Relaxed structures from a DFT study of interstitial O next to interstitial O in In2O3 (Ia-3)

They can include metastable forms and reference structures, such as a clean host or a free molecule. Learned potentials proposed many of the starting structures, and made any amorphous part.

A periodic cell (In64O98), relaxed in r2SCAN:
162
Lattice="-10.1569 0 10.1569 -10.1569 0 -10.1569 0 -10.1569 -10.1569" pbc="T T T"
In -10.502 -10.14 -17.786
O -8.981 -9.053 -16.78
O -11.738 -8.957 -16.356
In -10.184 -7.621 -15.563
In -7.63 -9.817 -15.222
O -13.664 -8.948 -14.117
O -9.053 -8.584 -14.025
O -11.297 -6.653 -14.033
O -6.292 -9.037 -13.65
In -9.839 -10.142 -12.686
In -4.731 -10.132 -12.706
In -7.627 -7.611 -12.683
In -10.474 -5.079 -12.73
In -12.729 -7.595 -12.65
O -11.38 -9.018 -11.708
O -8.934 -6.178 -11.731
O -14.171 -8.671 -11.387
O -6.189 -6.649 -11.351
O -11.224 -3.44 -11.415
O -8.614 -8.946 -11.266
O -3.96 -8.57 -11.349
O -11.646 -6.231 -11.3
In -10.162 -7.601 -10.49
In -12.611 -4.621 -10.286
In -12.715 -9.817 -10.154
In -2.542 -9.822 -10.153
In -7.608 -5.42 -10.153
O -13.966 -6.263 -9.975
In -15.411 -7.779 -9.897
In -5.074 -7.611 -9.809
In -10.136 -2.522 -9.806
O -13.813 -3.149 -9.163
O -6.65 -8.935 -9.052
O -16.882 -9.032 -9.003
O -1.118 -8.576 -8.96
O -9.04 -6.649 -8.957
O -3.508 -6.275 -9.031
O -15.097 -3.876 -8.989
O -8.567 -3.88 -9.042
O -11.712 -1.186 -9.025
O -11.277 -8.603 -8.947
O -13.318 -6.004 -8.663
O -14.072 -8.983 -8.591
O -3.875 -9.042 -8.585
O -6.271 -6.187 -8.583
O -11.301 -3.926 -8.596
O -8.955 -1.116 -8.577
O -16.449 -6.321 -8.548
In -17.824 -7.644 -7.587
In -7.604 -7.619 -7.62
In -2.542 -7.612 -7.615
In -9.81 -5.086 -7.622
In -4.731 -5.078 -7.613
In -7.617 -2.545 -7.615
In -12.66 -7.711 -7.538
In -12.598 -2.547 -7.514
In -15.018 -5.253 -7.412
O -8.946 -9.047 -6.656
O -6.274 -3.962 -6.657
O -11.338 -6.206 -6.614
O -1.208 -6.189 -6.646
O -16.484 -4.005 -6.554
O -14.019 -1.136 -6.633
O -16.367 -8.593 -6.255
O -6.179 -8.605 -6.286
O -3.968 -6.644 -6.265
O -9.047 -3.512 -6.278
O -11.681 -8.991 -6.157
O -14.094 -6.744 -6.199
O -18.772 -6.284 -6.166
O -8.571 -6.28 -6.201
O -13.684 -3.924 -6.221
O -3.509 -3.875 -6.191
O -11.235 -1.538 -6.24
O -6.657 -1.2 -6.185
In -10.13 -7.61 -5.414
In -15.234 -2.553 -5.416
In -5.084 -2.541 -5.431
In -7.605 -9.831 -5.098
In -12.683 -5.439 -5.056
In -2.549 -5.422 -5.071
In -7.614 -4.733 -5.089
In -12.698 -0.326 -5.061
In -17.809 -4.74 -5.043
In -15.255 -7.641 -4.683
In -5.081 -7.626 -4.732
In -10.156 -2.547 -4.72
O -13.658 -8.959 -3.957
O -16.809 -6.275 -3.951
O -6.649 -6.278 -3.979
O -11.74 -3.878 -3.965
O -1.558 -3.877 -3.983
O -8.614 -1.19 -3.966
O -9.042 -8.601 -3.893
O -11.263 -6.657 -3.864
O -16.336 -3.504 -3.854
O -6.209 -3.501 -3.901
O -14.113 -1.583 -3.882
O -3.974 -1.55 -3.912
O -6.286 -9.054 -3.524
O -14.036 -6.194 -3.492
O -3.892 -6.194 -3.485
O -8.978 -3.976 -3.525
O -19.112 -3.945 -3.51
O -11.366 -1.113 -3.492
In -7.649 -7.617 -2.571
In -7.659 -2.537 -2.571
In -2.539 -2.504 -2.586
In -14.9 -0.031 -2.567
In -12.691 -7.619 -2.526
In -15.575 -5.078 -2.527
In -10.505 -5.083 -2.528
In -5.438 -5.077 -2.536
In -17.761 -2.537 -2.54
In -12.695 -2.545 -2.525
O -11.35 -9.05 -1.567
O -8.977 -6.199 -1.565
O -14.03 -3.973 -1.559
O -3.905 -3.877 -1.649
O -16.429 -1.122 -1.566
O -6.329 -1.072 -1.636
O -6.268 -6.67 -1.228
O -6.717 -3.891 -1.192
O -11.264 -3.515 -1.196
O -19.192 -1.574 -1.207
O -9.061 -1.556 -1.2
O -3.518 -1.153 -1.169
O -8.582 -8.968 -1.121
O -11.732 -6.28 -1.105
O -16.799 -3.878 -1.109
O -13.662 -1.222 -1.104
In -5.17 -2.478 -0.486
In -10.153 -7.62 -0.344
In -15.229 -2.548 -0.336
In -7.599 -5.431 0.008
In -12.691 -4.74 0.007
In -17.79 -0.383 -0.011
In -7.64 -0.317 -0.001
In -10.149 -2.545 0.345
O -8.561 -3.893 1.115
O -6.206 -1.501 1.141
O -11.729 -1.196 1.113
O -9.047 -6.647 1.205
O -14.111 -3.515 1.203
O -16.342 -1.582 1.204
O -11.342 -3.961 1.566
O -8.952 -1.138 1.571
In -9.813 -5.078 2.548
In -7.568 -2.566 2.506
In -12.694 -2.543 2.534
In -10.477 -0.024 2.538
In -5.405 -0.012 2.522
In -15.593 -0.004 2.558
O -14.035 -1.103 3.489
O -9.044 -3.501 3.865
O -11.279 -1.576 3.87
O -6.629 -1.22 3.938
In -12.701 -0.351 5.074
In -10.149 -2.531 5.401
O -8.577 -1.2 6.186
O -11.343 -1.104 6.624
In -9.81 -0.002 7.613

A periodic cell (In64O98, charge -2), relaxed in r2SCAN:
162
Lattice="-10.1569 0 10.1569 -10.1569 0 -10.1569 0 -10.1569 -10.1569" pbc="T T T"
In -10.477 -10.151 -17.786
O -8.941 -9.043 -16.8
O -11.696 -8.927 -16.32
In -10.148 -7.614 -15.571
In -7.608 -9.814 -15.234
O -13.667 -8.964 -14.117
O -9.031 -8.586 -14.03
O -11.266 -6.641 -14.045
O -6.267 -9.034 -13.677
In -4.714 -10.153 -12.732
In -12.692 -7.656 -12.725
In -7.607 -7.631 -12.683
In -10.498 -5.075 -12.683
O -11.35 -9.065 -11.726
O -8.96 -6.198 -11.716
O -14.131 -8.609 -11.364
O -8.59 -8.966 -11.275
O -3.975 -8.574 -11.329
O -6.192 -6.647 -11.348
O -11.742 -6.332 -11.347
O -11.292 -3.522 -11.344
In -10.154 -7.612 -10.497
In -12.873 -4.859 -10.338
In -12.71 -9.806 -10.154
In -2.669 -9.879 -10.06
In -7.608 -5.442 -10.142
In -15.27 -7.661 -9.818
In -5.06 -7.581 -9.786
In -10.124 -2.548 -9.829
O -6.629 -9.008 -9.063
O -13.736 -6.384 -9.096
O -11.537 -1.147 -9.115
O -16.815 -8.973 -9.033
O -11.276 -8.566 -8.969
O -8.957 -6.735 -8.952
O -3.488 -6.187 -9.03
O -8.586 -3.914 -9.025
O -14.119 -3.71 -9.022
O -1.144 -8.572 -8.936
O -11.315 -4.918 -8.942
O -14.033 -9.063 -8.579
O -16.469 -6.201 -8.582
O -6.265 -6.19 -8.568
O -8.888 -1.116 -8.569
O -3.93 -8.77 -8.444
O -11.223 -3.622 -8.198
In -12.932 -2.302 -7.774
In -10.526 -10.141 -7.618
In -7.563 -7.688 -7.61
In -17.782 -7.618 -7.618
In -12.676 -7.574 -7.645
In -2.51 -7.552 -7.587
In -9.696 -5.172 -7.558
In -14.909 -5.095 -7.622
In -4.719 -5.062 -7.617
In -7.606 -2.547 -7.618
O -6.266 -3.962 -6.654
O -8.968 -9.056 -6.631
O -11.307 -6.213 -6.575
O -1.194 -6.154 -6.622
O -16.46 -3.993 -6.626
O -14.079 -1.031 -6.429
O -16.339 -8.576 -6.278
O -6.178 -8.626 -6.269
O -14.1 -6.633 -6.287
O -11.291 -1.533 -6.301
O -11.741 -8.951 -6.212
O -3.968 -6.596 -6.232
O -18.749 -6.284 -6.191
O -8.522 -6.325 -6.155
O -3.495 -3.865 -6.192
O -13.695 -3.837 -6.232
O -8.991 -3.532 -6.25
O -6.643 -1.191 -6.198
In -10.156 -7.641 -5.389
In -15.243 -2.538 -5.393
In -5.079 -2.538 -5.445
In -7.589 -9.836 -5.096
In -12.693 -5.38 -5.104
In -2.554 -5.41 -5.052
In -17.778 -4.749 -5.073
In -7.603 -4.734 -5.053
In -12.658 -0.33 -5.048
In -10.168 -2.537 -4.777
In -15.22 -7.605 -4.742
In -5.083 -7.627 -4.743
O -13.657 -8.938 -3.979
O -16.808 -6.285 -3.954
O -11.724 -3.874 -3.967
O -1.544 -3.88 -3.974
O -3.955 -1.565 -3.97
O -8.581 -1.202 -3.969
O -9.029 -8.605 -3.871
O -11.278 -6.651 -3.859
O -6.646 -6.282 -3.946
O -16.356 -3.522 -3.866
O -6.199 -3.501 -3.895
O -14.129 -1.598 -3.807
O -6.272 -9.048 -3.5
O -14.034 -6.182 -3.518
O -3.888 -6.198 -3.477
O -19.113 -3.969 -3.505
O -8.966 -3.955 -3.499
O -11.341 -1.126 -3.502
In -2.506 -2.531 -2.603
In -9.827 -10.153 -2.526
In -12.695 -7.627 -2.513
In -7.62 -7.631 -2.53
In -15.576 -5.084 -2.533
In -10.498 -5.085 -2.54
In -5.451 -5.066 -2.532
In -17.769 -2.546 -2.539
In -12.693 -2.54 -2.531
In -7.598 -2.539 -2.52
In -14.892 -0.015 -2.537
In -9.803 -0.01 -2.542
O -3.918 -3.897 -1.652
O -11.358 -9.037 -1.557
O -8.967 -6.213 -1.566
O -14.041 -3.966 -1.567
O -16.434 -1.122 -1.564
O -6.251 -1.099 -1.58
O -3.383 -1.131 -1.378
O -6.205 -6.664 -1.193
O -11.273 -3.501 -1.202
O -19.185 -1.583 -1.212
O -9.054 -1.578 -1.207
O -8.582 -8.974 -1.104
O -11.73 -6.26 -1.111
O -16.808 -3.888 -1.106
O -6.647 -3.888 -1.121
O -13.663 -1.205 -1.098
In -10.19 -7.644 -0.336
In -15.232 -2.538 -0.346
In -4.989 -2.4 -0.27
In -7.625 -5.412 -0.005
In -12.692 -4.708 -0.003
In -17.771 -0.357 0.003
In -7.65 -0.372 0.004
In -10.176 -2.528 0.349
O -8.65 -3.915 1.111
O -6.471 -1.73 1.133
O -11.756 -1.186 1.107
O -4.009 -1.08 1.095
O -9.057 -6.672 1.196
O -14.127 -3.475 1.2
O -16.336 -1.576 1.196
O -11.37 -3.948 1.574
O -9.046 -1.114 1.581
In -5.35 -0.09 2.42
In -9.83 -5.093 2.522
In -12.702 -2.527 2.531
In -15.577 -0.002 2.536
In -7.687 -2.568 2.565
O -14.038 -1.11 3.477
O -9.073 -3.539 3.892
O -11.276 -1.571 3.868
O -6.658 -1.226 3.931
In -12.703 -0.335 5.051
In -10.142 -2.523 5.412
O -8.563 -1.204 6.195
O -11.317 -1.096 6.588

A periodic cell (In64O98, charge +2), relaxed in HSEsol:
162
Lattice="-10.0584 0 10.0584 -10.0584 0 -10.0584 0 -10.0584 -10.0584" pbc="T T T"
In -10.399 -10.042 -17.616
O -8.882 -8.978 -16.631
O -11.625 -8.876 -16.192
In -10.078 -7.566 -15.415
In -7.546 -9.722 -15.094
O -13.552 -8.877 -13.972
O -8.956 -8.511 -13.895
O -11.175 -6.589 -13.894
O -6.226 -8.953 -13.54
In -9.744 -10.048 -12.59
In -4.654 -9.99 -12.631
In -12.582 -7.561 -12.579
In -7.553 -7.543 -12.567
In -10.398 -5.051 -12.579
O -11.255 -8.958 -11.611
O -8.876 -6.134 -11.609
O -8.528 -8.853 -11.17
O -13.991 -8.492 -11.236
O -3.915 -8.499 -11.242
O -6.142 -6.594 -11.236
O -11.614 -6.25 -11.163
O -11.162 -3.49 -11.246
In -10.059 -7.544 -10.404
In -12.571 -9.72 -10.057
In -2.501 -9.716 -10.062
In -7.547 -5.369 -10.052
In -12.509 -4.738 -10.084
In -15.097 -7.534 -9.718
In -5.022 -7.538 -9.724
In -10.059 -2.504 -9.722
O -13.772 -3.085 -9.108
O -16.636 -8.878 -8.956
O -3.479 -6.207 -8.957
O -8.527 -3.843 -8.955
O -6.556 -8.952 -8.931
O -11.156 -8.502 -8.879
O -1.099 -8.501 -8.877
O -8.957 -6.589 -8.875
O -13.604 -6.075 -8.882
O -11.625 -1.193 -8.939
O -13.891 -8.905 -8.507
O -3.817 -8.927 -8.508
O -16.324 -6.181 -8.485
O -6.219 -6.165 -8.502
O -11.278 -3.923 -8.503
O -8.878 -1.103 -8.513
In -10.38 -10.055 -7.554
In -12.541 -7.531 -7.562
In -7.556 -7.55 -7.554
In -15.42 -10.046 -7.543
In -17.647 -7.588 -7.549
In -2.506 -7.527 -7.549
In -9.715 -5.028 -7.548
In -4.69 -5.03 -7.546
In -7.547 -2.507 -7.546
In -5.277 -9.929 -7.432
In -12.472 -2.504 -7.426
In -14.907 -5.275 -7.288
O -8.86 -8.967 -6.594
O -11.251 -6.118 -6.588
O -1.209 -6.146 -6.571
O -6.22 -3.927 -6.59
O -13.887 -1.112 -6.538
O -16.378 -4.027 -6.43
O -11.59 -8.864 -6.151
O -16.194 -8.491 -6.216
O -6.152 -8.482 -6.186
O -3.94 -6.589 -6.218
O -13.606 -3.889 -6.231
O -8.962 -3.475 -6.226
O -11.127 -1.521 -6.184
O -13.93 -6.684 -6.143
O -18.591 -6.258 -6.119
O -8.511 -6.224 -6.142
O -3.471 -3.839 -6.134
O -6.574 -1.183 -6.131
In -10.056 -7.542 -5.372
In -5.026 -2.513 -5.386
In -15.118 -2.537 -5.344
In -7.546 -4.692 -5.053
In -7.551 -9.716 -5.025
In -12.562 -5.375 -5.019
In -2.528 -5.375 -5.033
In -12.57 -0.327 -4.993
In -17.676 -4.761 -4.928
In -5.03 -7.536 -4.672
In -10.062 -2.525 -4.684
In -15.1 -7.568 -4.647
O -11.641 -3.83 -3.951
O -13.505 -8.857 -3.939
O -16.635 -6.234 -3.89
O -6.602 -6.221 -3.933
O -1.543 -3.858 -3.931
O -3.924 -1.557 -3.855
O -8.532 -1.181 -3.936
O -8.955 -8.507 -3.848
O -11.155 -6.576 -3.844
O -16.199 -3.478 -3.798
O -6.136 -3.464 -3.841
O -14.001 -1.562 -3.837
O -6.223 -8.955 -3.473
O -13.902 -6.126 -3.469
O -3.846 -6.143 -3.479
O -8.891 -3.94 -3.502
O -11.259 -1.114 -3.465
O -18.941 -3.913 -3.429
In -5.396 -5.065 -2.555
In -7.611 -2.515 -2.565
In -2.448 -2.512 -2.572
In -9.706 -10.047 -2.517
In -12.559 -7.53 -2.51
In -7.553 -7.542 -2.51
In -15.421 -5.026 -2.487
In -10.405 -5.032 -2.517
In -17.594 -2.512 -2.489
In -12.587 -2.515 -2.505
In -14.76 -0.003 -2.499
O -11.24 -8.953 -1.558
O -3.805 -3.981 -1.609
O -6.274 -1.006 -1.619
O -8.865 -6.116 -1.55
O -13.895 -3.92 -1.538
O -16.277 -1.103 -1.536
O -6.141 -6.553 -1.173
O -6.615 -3.808 -1.165
O -11.15 -3.476 -1.203
O -19.025 -1.544 -1.197
O -8.957 -1.539 -1.183
O -3.411 -1.139 -1.235
O -8.5 -8.864 -1.105
O -11.607 -6.212 -1.104
O -16.634 -3.844 -1.075
O -13.537 -1.181 -1.09
In -4.999 -2.454 -0.86
In -10.058 -7.542 -0.352
In -15.086 -2.512 -0.32
In -7.549 -5.354 0.003
In -12.572 -4.686 -0.001
In -17.602 -0.339 0.003
In -7.594 -0.29 -0.039
In -10.045 -2.537 0.329
O -5.66 -1.431 0.986
O -11.553 -1.181 1.098
O -8.964 -6.583 1.177
O -8.48 -3.838 1.154
O -4.988 -3.567 1.225
O -13.969 -3.469 1.198
O -16.191 -1.548 1.2
O -11.229 -3.929 1.54
O -8.764 -1.128 1.557
O -5.652 -2.499 1.858
In -9.753 -5.092 2.508
In -12.554 -2.518 2.512
In -7.758 -2.577 2.727
O -13.882 -1.093 3.456
O -11.132 -1.548 3.825
O -6.587 -1.189 3.831
O -9.085 -3.58 3.918
In -12.564 -0.328 4.996
In -10.077 -2.503 5.403
O -8.483 -1.201 6.111
O -11.23 -1.079 6.555

A periodic cell (In64O98, charge +1, net moment 1 μB), relaxed in HSEsol:
162
Lattice="-10.0584 0 10.0584 -10.0584 0 -10.0584 0 -10.0584 -10.0584" pbc="T T T"
In -10.404 -10.038 -17.608
O -8.896 -8.966 -16.607
O -11.627 -8.866 -16.194
In -10.085 -7.547 -15.412
In -7.56 -9.722 -15.067
O -13.535 -8.858 -13.975
O -8.971 -8.5 -13.882
O -11.182 -6.579 -13.893
O -6.237 -8.949 -13.516
In -9.743 -10.042 -12.556
In -4.688 -10.029 -12.581
In -12.597 -7.522 -12.556
In -7.561 -7.539 -12.556
In -10.373 -5.029 -12.618
O -11.272 -8.912 -11.589
O -8.874 -6.122 -11.61
O -14.022 -8.554 -11.258
O -11.057 -3.361 -11.342
O -3.919 -8.487 -11.249
O -6.135 -6.581 -11.248
O -11.59 -6.149 -11.166
O -8.537 -8.858 -11.146
In -10.074 -7.523 -10.38
In -12.414 -4.461 -10.225
In -12.586 -9.723 -10.055
In -2.513 -9.723 -10.06
In -7.538 -5.365 -10.058
In -15.33 -7.78 -9.812
O -13.809 -6.22 -9.824
In -5.026 -7.541 -9.721
In -10.015 -2.476 -9.702
O -13.705 -3.169 -9.063
O -6.577 -8.866 -8.965
O -3.478 -6.218 -8.951
O -14.87 -4.011 -8.965
O -8.492 -3.842 -8.955
O -16.752 -8.968 -8.888
O -1.1 -8.496 -8.873
O -8.958 -6.584 -8.869
O -11.605 -1.183 -8.939
O -11.191 -8.514 -8.844
O -13.088 -6.03 -8.747
O -3.834 -8.959 -8.51
O -13.957 -8.884 -8.51
O -16.252 -6.285 -8.479
O -6.216 -6.134 -8.508
O -11.197 -3.882 -8.518
O -8.868 -1.103 -8.484
In -7.529 -7.55 -7.551
In -17.66 -7.57 -7.503
In -2.52 -7.538 -7.546
In -9.717 -5.042 -7.549
In -4.69 -5.03 -7.547
In -7.544 -2.526 -7.536
In -12.554 -7.706 -7.406
In -12.483 -2.512 -7.439
In -14.95 -5.186 -7.267
O -8.857 -8.959 -6.593
O -11.257 -6.163 -6.58
O -1.195 -6.13 -6.58
O -6.219 -3.93 -6.589
O -13.884 -1.127 -6.563
O -16.355 -3.935 -6.478
O -16.208 -8.509 -6.193
O -6.118 -8.52 -6.228
O -13.973 -6.669 -6.191
O -3.929 -6.575 -6.21
O -13.573 -3.892 -6.177
O -8.969 -3.485 -6.22
O -11.13 -1.522 -6.179
O -11.548 -8.92 -6.067
O -18.588 -6.22 -6.108
O -8.498 -6.22 -6.143
O -3.481 -3.832 -6.136
O -6.594 -1.194 -6.116
In -10.023 -7.534 -5.361
In -5.036 -2.521 -5.38
In -15.097 -2.504 -5.35
In -7.529 -9.727 -5.045
In -12.552 -5.377 -5.018
In -2.525 -5.362 -5.033
In -17.655 -4.691 -4.98
In -7.544 -4.688 -5.039
In -12.571 -0.32 -5.008
In -5.033 -7.546 -4.693
In -10.055 -2.516 -4.673
In -15.114 -7.568 -4.638
O -13.532 -8.866 -3.932
O -8.949 -8.513 -3.852
O -16.648 -6.214 -3.916
O -6.583 -6.214 -3.936
O -11.626 -3.832 -3.939
O -1.545 -3.835 -3.947
O -6.145 -3.468 -3.859
O -3.945 -1.531 -3.871
O -8.532 -1.179 -3.923
O -11.152 -6.581 -3.84
O -16.179 -3.471 -3.817
O -13.975 -1.558 -3.84
O -6.22 -8.957 -3.486
O -13.901 -6.131 -3.492
O -3.851 -6.127 -3.462
O -18.928 -3.9 -3.473
O -8.887 -3.935 -3.492
O -11.257 -1.094 -3.454
In -2.513 -2.463 -2.58
In -9.709 -10.051 -2.522
In -12.564 -7.544 -2.512
In -7.57 -7.534 -2.545
In -15.423 -5.028 -2.507
In -10.401 -5.03 -2.508
In -5.377 -5.02 -2.525
In -17.586 -2.505 -2.515
In -12.572 -2.517 -2.502
In -7.582 -2.512 -2.545
In -14.752 -0.021 -2.538
O -11.237 -8.959 -1.554
O -3.84 -3.847 -1.619
O -6.264 -1.063 -1.61
O -8.88 -6.131 -1.548
O -13.894 -3.933 -1.549
O -16.265 -1.103 -1.545
O -6.184 -6.595 -1.202
O -6.629 -3.851 -1.179
O -11.157 -3.482 -1.193
O -18.999 -1.543 -1.197
O -8.969 -1.542 -1.189
O -3.482 -1.15 -1.154
O -8.488 -8.87 -1.106
O -11.612 -6.221 -1.105
O -16.638 -3.838 -1.1
O -13.534 -1.197 -1.095
In -5.114 -2.457 -0.476
In -10.05 -7.544 -0.341
In -15.082 -2.524 -0.333
In -7.527 -5.369 0.004
In -12.57 -4.697 0
In -17.625 -0.389 -0.011
In -7.559 -0.322 -0.004
In -10.053 -2.524 0.333
O -8.48 -3.853 1.104
O -6.127 -1.532 1.146
O -11.608 -1.182 1.1
O -8.943 -6.577 1.193
O -13.975 -3.484 1.188
O -16.186 -1.569 1.196
O -11.234 -3.925 1.541
O -8.862 -1.122 1.545
In -9.723 -5.027 2.52
In -12.571 -2.521 2.504
In -7.524 -2.525 2.493
In -15.453 -0.019 2.548
In -10.368 -0.032 2.516
In -5.35 -0.014 2.495
O -13.895 -1.088 3.455
O -8.969 -3.47 3.828
O -11.171 -1.563 3.826
O -6.568 -1.199 3.9
In -12.581 -0.359 5.03
In -10.051 -2.5 5.35
O -8.493 -1.185 6.126
O -11.232 -1.084 6.553

A periodic cell (In64O98), relaxed in HSEsol:
162
Lattice="-10.0584 0 10.0584 -10.0584 0 -10.0584 0 -10.0584 -10.0584" pbc="T T T"
In -10.4 -10.042 -17.612
O -8.892 -8.966 -16.616
O -11.622 -8.869 -16.196
In -10.085 -7.547 -15.412
In -7.556 -9.722 -15.075
O -13.534 -8.86 -13.982
O -8.966 -8.503 -13.887
O -11.186 -6.586 -13.896
O -6.233 -8.951 -13.52
In -9.744 -10.044 -12.564
In -4.685 -10.034 -12.583
In -7.553 -7.538 -12.56
In -10.372 -5.03 -12.608
In -12.605 -7.521 -12.529
O -11.271 -8.931 -11.593
O -8.847 -6.117 -11.615
O -14.031 -8.586 -11.279
O -11.113 -3.408 -11.308
O -8.532 -8.858 -11.156
O -3.923 -8.489 -11.24
O -6.128 -6.582 -11.243
O -11.533 -6.173 -11.189
In -10.063 -7.528 -10.387
In -12.485 -4.574 -10.189
In -12.591 -9.721 -10.056
In -2.517 -9.728 -10.055
In -7.534 -5.367 -10.054
O -13.824 -6.2 -9.86
In -15.259 -7.701 -9.805
In -5.025 -7.538 -9.715
In -10.036 -2.497 -9.711
O -13.682 -3.137 -9.069
O -6.583 -8.848 -8.965
O -8.485 -3.841 -8.955
O -16.714 -8.942 -8.919
O -11.167 -8.521 -8.859
O -1.106 -8.495 -8.872
O -8.953 -6.583 -8.868
O -3.476 -6.215 -8.945
O -14.936 -3.827 -8.89
O -11.594 -1.176 -8.939
O -13.203 -5.952 -8.579
O -3.836 -8.955 -8.504
O -13.933 -8.896 -8.51
O -16.292 -6.259 -8.469
O -6.212 -6.127 -8.502
O -11.191 -3.89 -8.517
O -8.866 -1.105 -8.496
In -17.652 -7.571 -7.515
In -12.538 -7.635 -7.463
In -7.53 -7.546 -7.546
In -2.517 -7.538 -7.542
In -9.716 -5.038 -7.548
In -4.686 -5.028 -7.54
In -7.542 -2.52 -7.541
In -12.476 -2.524 -7.444
In -14.878 -5.203 -7.337
O -8.857 -8.96 -6.589
O -1.198 -6.128 -6.58
O -6.215 -3.924 -6.59
O -13.882 -1.125 -6.567
O -11.228 -6.145 -6.546
O -16.328 -3.965 -6.488
O -16.207 -8.512 -6.197
O -6.118 -8.524 -6.227
O -3.93 -6.577 -6.206
O -13.553 -3.883 -6.158
O -8.96 -3.48 -6.219
O -11.127 -1.523 -6.182
O -11.566 -8.901 -6.097
O -13.959 -6.676 -6.137
O -18.592 -6.225 -6.106
O -8.49 -6.221 -6.14
O -3.477 -3.835 -6.13
O -6.59 -1.189 -6.125
In -10.032 -7.537 -5.36
In -15.086 -2.528 -5.363
In -5.035 -2.516 -5.378
In -7.531 -9.736 -5.049
In -12.56 -5.386 -5.007
In -2.524 -5.368 -5.022
In -17.637 -4.696 -4.994
In -7.54 -4.688 -5.04
In -12.575 -0.323 -5.013
In -5.032 -7.551 -4.688
In -10.058 -2.522 -4.675
In -15.107 -7.568 -4.637
O -13.527 -8.871 -3.919
O -8.955 -8.52 -3.853
O -16.645 -6.216 -3.913
O -6.582 -6.219 -3.942
O -11.624 -3.839 -3.927
O -1.541 -3.837 -3.946
O -6.149 -3.469 -3.861
O -3.937 -1.533 -3.872
O -8.533 -1.18 -3.929
O -11.153 -6.59 -3.824
O -16.177 -3.473 -3.815
O -13.977 -1.565 -3.843
O -6.226 -8.967 -3.493
O -13.899 -6.133 -3.459
O -3.852 -6.132 -3.455
O -18.925 -3.908 -3.478
O -8.89 -3.938 -3.493
O -11.258 -1.101 -3.461
In -2.515 -2.48 -2.562
In -12.567 -7.545 -2.501
In -7.575 -7.543 -2.547
In -15.423 -5.028 -2.502
In -10.403 -5.034 -2.504
In -5.385 -5.028 -2.512
In -17.588 -2.512 -2.516
In -12.572 -2.52 -2.501
In -7.586 -2.513 -2.546
In -14.756 -0.03 -2.542
O -3.867 -3.839 -1.63
O -6.27 -1.061 -1.619
O -11.242 -8.963 -1.549
O -8.889 -6.138 -1.548
O -13.892 -3.934 -1.542
O -16.272 -1.11 -1.549
O -6.207 -6.602 -1.219
O -6.65 -3.852 -1.18
O -11.154 -3.483 -1.186
O -19.006 -1.556 -1.197
O -8.974 -1.539 -1.19
O -3.486 -1.144 -1.156
O -8.501 -8.879 -1.11
O -11.616 -6.221 -1.093
O -16.634 -3.838 -1.097
O -13.531 -1.211 -1.093
In -5.122 -2.454 -0.483
In -10.055 -7.547 -0.34
In -15.081 -2.523 -0.332
In -7.526 -5.378 0.008
In -12.568 -4.694 0.006
In -17.617 -0.378 -0.011
In -7.567 -0.314 -0.002
In -10.051 -2.521 0.341
O -8.481 -3.854 1.103
O -6.144 -1.487 1.132
O -11.613 -1.185 1.101
O -8.96 -6.58 1.194
O -13.975 -3.483 1.193
O -16.182 -1.564 1.193
O -11.234 -3.924 1.548
O -8.864 -1.126 1.553
In -9.719 -5.028 2.523
In -12.571 -2.518 2.509
In -7.496 -2.541 2.482
In -15.441 -0.004 2.532
In -10.375 -0.023 2.513
In -5.351 -0.012 2.497
O -13.897 -1.091 3.457
O -8.958 -3.47 3.825
O -11.169 -1.558 3.831
O -6.563 -1.21 3.9
In -12.577 -0.347 5.025
In -10.051 -2.507 5.348
O -8.496 -1.19 6.125
O -11.235 -1.092 6.557
In -9.715 -0.002 7.539
